Relaxed crystal structures

BaPtAuSb2 (P21/m), relaxed in r2SCAN+rVV10:
{"group": "P2_1/m", "cell": {"a": 4.83, "b": 4.82, "c": 10.712, "beta": 90.67}, "sites": [["Ba", "2e", 0.2448, 0.25, 0.2477], ["Pt", "2e", 0.2518, 0.25, 0.614], ["Au", "2e", 0.7778, 0.25, 0.0001], ["Sb", "2e", 0.2728, 0.25, 0.8622], ["Sb", "2e", 0.7493, 0.25, 0.5001]]}

Pt3AuSb8 (R-3), relaxed in r2SCAN+rVV10:
{"group": "R-3", "cell": {"a": 9.234, "c": 11.331}, "sites": [["Au", "3a", 0, 0, 0], ["Pt", "9e", 0.5, 0, 0], ["Sb", "6c", 0, 0, 0.3752], ["Sb", "18f", 0.2562, 0.0007, -0.1274]]}

Pt3AuSb8 (R-3), relaxed in r2SCAN:
{"group": "R-3", "cell": {"a": 9.274, "c": 11.38}, "sites": [["Au", "3a", 0, 0, 0], ["Pt", "9e", 0.5, 0, 0], ["Sb", "6c", 0, 0, 0.3754], ["Sb", "18f", 0.2562, 0.0004, -0.1276]]}

Pt7AuSb16 (R-3), relaxed in r2SCAN+rVV10:
{"group": "R-3", "cell": {"a": 9.195, "c": 22.569}, "sites": [["Au", "3a", 0, 0, 0], ["Pt", "3b", 0, 0, 0.5], ["Pt", "9e", 0.5, 0, 0], ["Pt", "9d", 0.5, 0, 0.5], ["Sb", "6c", 0, 0, 0.1877], ["Sb", "6c", 0, 0, 0.6877], ["Sb", "18f", -0.2554, -0.0001, -0.0637], ["Sb", "18f", -0.2503, -0.0004, 0.4376]]}

Pt7AuSb16 (P-1), relaxed in r2SCAN+rVV10:
{"group": "P-1", "cell": {"a": 9.198, "b": 9.199, "c": 13.011, "alpha": 89.99, "beta": 89.97, "gamma": 90.03}, "sites": [["Au", "1a", 0, 0, 0], ["Au", "1f", 0.5, 0, 0.5], ["Pt", "1b", 0, 0, 0.5], ["Pt", "1c", 0, 0.5, 0], ["Pt", "1d", 0.5, 0, 0], ["Pt", "1e", 0.5, 0.5, 0], ["Pt", "1g", 0, 0.5, 0.5], ["Pt", "1h", 0.5, 0.5, 0.5], ["Pt", "2i", 0.2503, 0.2505, 0.2495], ["Pt", "2i", 0.2502, 0.7488, 0.25], ["Pt", "2i", 0.7502, 0.2512, 0.2503], ["Pt", "2i", 0.7495, 0.749, 0.2502], ["Sb", "2i", 0.3745, -0.0003, 0.1875], ["Sb", "2i", 0.8751, 0.5, 0.1876], ["Sb", "2i", 0.3723, -0.0002, 0.6914], ["Sb", "2i", 0.8754, 0.5003, 0.6875], ["Sb", "2i", 0.3725, 0.2553, 0.4356], ["Sb", "2i", 0.875, 0.7497, 0.4375], ["Sb", "2i", 0.3755, 0.25, 0.9371], ["Sb", "2i", 0.8726, 0.7444, 0.9366], ["Sb", "2i", 0.7449, 0.1282, 0.0641], ["Sb", "2i", 0.2501, 0.6243, 0.0628], ["Sb", "2i", 0.7554, 0.1279, 0.5637], ["Sb", "2i", 0.2502, 0.6242, 0.5626], ["Sb", "2i", 0.4999, 0.6244, 0.3126], ["Sb", "2i", 0.0003, 0.1257, 0.3123], ["Sb", "2i", 0.4998, 0.6244, 0.8127], ["Sb", "2i", 0.0002, 0.1282, 0.8084]]}

BaPt4Sb6 (R-3), relaxed in r2SCAN+rVV10:
{"group": "R-3", "cell": {"a": 9.369, "c": 10.69}, "sites": [["Ba", "3b", 0, 0, 0.5], ["Pt", "3a", 0, 0, 0], ["Pt", "9e", 0.5, 0, 0], ["Sb", "18f", 0.2456, -0.004, -0.1241]]}

Pt7AuSb16 (P-1), relaxed in r2SCAN+rVV10:
{"group": "P-1", "cell": {"a": 6.506, "b": 6.506, "c": 13.015, "alpha": 89.91, "beta": 89.88, "gamma": 89.91}, "sites": [["Au", "1a", 0, 0, 0], ["Pt", "1b", 0, 0, 0.5], ["Pt", "1e", 0.5, 0.5, 0], ["Pt", "1h", 0.5, 0.5, 0.5], ["Pt", "2i", 0.5005, 0.0004, 0.2518], ["Pt", "2i", 0.0004, 0.4999, 0.2515], ["Sb", "2i", 0.3756, 0.3749, 0.1886], ["Sb", "2i", 0.3753, 0.376, 0.6868], ["Sb", "2i", 0.1254, 0.6253, 0.4384], ["Sb", "2i", 0.128, 0.6169, 0.9352], ["Sb", "2i", 0.617, 0.8727, 0.0651], ["Sb", "2i", 0.6252, 0.8745, 0.5615], ["Sb", "2i", 0.875, 0.1252, 0.3134], ["Sb", "2i", 0.872, 0.1282, 0.8077]]}
